Relaxed crystal structures

MnCo7 (Fm-3m), relaxed in r2SCAN:
{"group": "Fm-3m", "cell": {"a": 7.093}, "sites": [["Mn", "4a", 0, 0, 0], ["Co", "4b", 0.5, 0.5, 0.5], ["Co", "24d", 0, 0.25, 0.25]]}

Co2MnSi (Fm-3m), relaxed in r2SCAN:
{"group": "Fm-3m", "cell": {"a": 5.584}, "sites": [["Co", "8c", 0.25, 0.25, 0.25], ["Mn", "4a", 0, 0, 0], ["Si", "4b", 0.5, 0.5, 0.5]]}

Y2Mn5Co12 (R-3m), relaxed in r2SCAN:
{"group": "R-3m", "cell": {"a": 8.464, "c": 12.39}, "sites": [["Y", "6c", 0, 0, 0.3419], ["Mn", "6c", 0, 0, 0.1001], ["Mn", "9d", 0.5, 0, 0.5], ["Co", "18f", 0.2879, 0, 0], ["Co", "18h", 0.1696, 0.8304, 0.1723]]}

Nb2MnCo3 (P63/mmc), relaxed in r2SCAN:
{"group": "P6_3/mmc", "cell": {"a": 4.885, "c": 7.667}, "sites": [["Nb", "4f", "1/3", "2/3", 0.0557], ["Mn", "2a", 0, 0, 0], ["Co", "6h", 0.829, 0.658, 0.25]]}

MnCo8 (I4/mmm), relaxed in r2SCAN:
{"group": "I4/mmm", "cell": {"a": 7.516, "c": 3.552}, "sites": [["Mn", "2a", 0, 0, 0], ["Co", "8h", 0.3273, 0.3273, 0], ["Co", "8i", 0.34, 0, 0]]}

MnCo (Pm-3m), relaxed in r2SCAN:
{"group": "Pm-3m", "cell": {"a": 2.841}, "sites": [["Mn", "1a", 0, 0, 0], ["Co", "1b", 0.5, 0.5, 0.5]]}

FeCo3 (Fm-3m), relaxed in r2SCAN:
{"group": "Fm-3m", "cell": {"a": 5.634}, "sites": [["Fe", "4a", 0, 0, 0], ["Co", "4b", 0.5, 0.5, 0.5], ["Co", "8c", 0.25, 0.25, 0.25]]}

Er3Mn2Co7 (R-3m), relaxed in r2SCAN:
{"group": "R-3m", "cell": {"a": 5.087, "c": 23.718}, "sites": [["Er", "3a", 0, 0, 0], ["Er", "6c", 0, 0, 0.1406], ["Mn", "6c", 0, 0, 0.3331], ["Co", "3b", 0, 0, 0.5], ["Co", "18h", 0.1664, 0.8336, 0.2482]]}

Pr2Mn4Co13 (R3m), relaxed in r2SCAN:
{"group": "R3m", "cell": {"a": 8.502, "c": 12.513}, "sites": [["Pr", "3a", 0, 0, 0], ["Pr", "3a", 0, 0, 0.3269], ["Mn", "3a", 0, 0, 0.5734], ["Mn", "9b", 0.1714, 0.8286, 0.499], ["Co", "3a", 0, 0, 0.7617], ["Co", "9b", 0.1642, 0.8358, 0.1616], ["Co", "9b", 0.171, 0.829, 0.8329], ["Co", "18c", 0.0503, 0.3814, 0.3315]]}

Co2MnGa (Fm-3m), relaxed in r2SCAN:
{"group": "Fm-3m", "cell": {"a": 5.677}, "sites": [["Co", "8c", 0.25, 0.25, 0.25], ["Mn", "4a", 0, 0, 0], ["Ga", "4b", 0.5, 0.5, 0.5]]}

Mn4Co11Ge5 (R-3m), relaxed in r2SCAN:
{"group": "R-3m", "cell": {"a": 4.024, "c": 49.3}, "sites": [["Mn", "6c", 0, 0, 0.1999], ["Mn", "6c", 0, 0, 0.4], ["Co", "3a", 0, 0, 0], ["Co", "6c", 0, 0, 0.0487], ["Co", "6c", 0, 0, 0.1501], ["Co", "6c", 0, 0, 0.2499], ["Co", "6c", 0, 0, 0.3489], ["Co", "6c", 0, 0, 0.45], ["Ge", "3b", 0, 0, 0.5], ["Ge", "6c", 0, 0, 0.1001], ["Ge", "6c", 0, 0, 0.2989]]}
